Relaxed point defects in Pt7Ge (Fm-3m)

Each is one defect in a periodic cell, named by the atoms that it adds and removes. Nearby atoms may have rearranged, and its site needn't be the most stable one. Unless it was free, the lattice is the bulk crystal's, which may come from another functional.

One Pt vacancy (Ge6Pt41), relaxed in PBEsol:
47
Lattice="7.8356 3.9178 -3.9178 3.9178 -7.8356 -3.9178 -7.8356 3.9178 -3.9178" pbc="T T T"
Pt 2.009 0.029 -9.777
Pt 5.835 0.027 -9.784
Ge 3.925 0.17 -8.005
Pt 2.009 1.941 -7.865
Pt 5.835 1.948 -7.862
Pt -3.918 -3.874 -7.791
Ge 0.03 -3.917 -7.821
Pt 3.918 -3.914 -7.832
Ge 7.805 -3.904 -7.835
Pt 5.875 -1.955 -7.839
Pt -2.009 -1.941 -7.807
Pt 1.967 -1.948 -7.837
Pt 0 0 -7.836
Ge -0.03 3.917 -7.85
Pt 1.961 -3.921 -5.873
Pt 5.868 -3.919 -5.866
Pt -0.021 -1.959 -5.876
Pt 3.918 -1.959 -5.877
Pt 7.856 -1.958 -5.877
Pt -5.835 -0.027 -5.887
Pt -2.009 -0.029 -5.894
Pt 1.967 0.001 -5.888
Pt 5.875 0.003 -5.88
Pt -3.925 1.96 -5.872
Pt 0 1.967 -5.868
Pt 3.925 1.963 -5.876
Pt -1.959 3.918 -5.877
Pt 1.966 3.911 -5.909
Pt 0.007 5.876 -5.881
Pt -3.918 -0.044 -3.962
Pt 2.001 -5.866 -3.891
Pt 0 -3.918 -3.918
Pt 1.961 -1.963 -3.914
Pt 5.868 -1.97 -3.917
Ge 0.03 -0.014 -3.919
Pt 3.918 -0.004 -3.922
Pt -1.966 1.927 -3.925
Pt -5.877 1.959 -3.918
Pt 1.959 1.959 -3.918
Pt 5.884 1.991 -3.911
Ge 3.91 -4.088 -3.748
Pt -1.959 0 -1.959
Pt -3.918 1.947 -1.971
Pt -0.007 1.954 -1.96
Pt 3.918 1.951 -1.967
Pt 0 -1.947 -1.947
Pt 1.952 0.007 -1.927
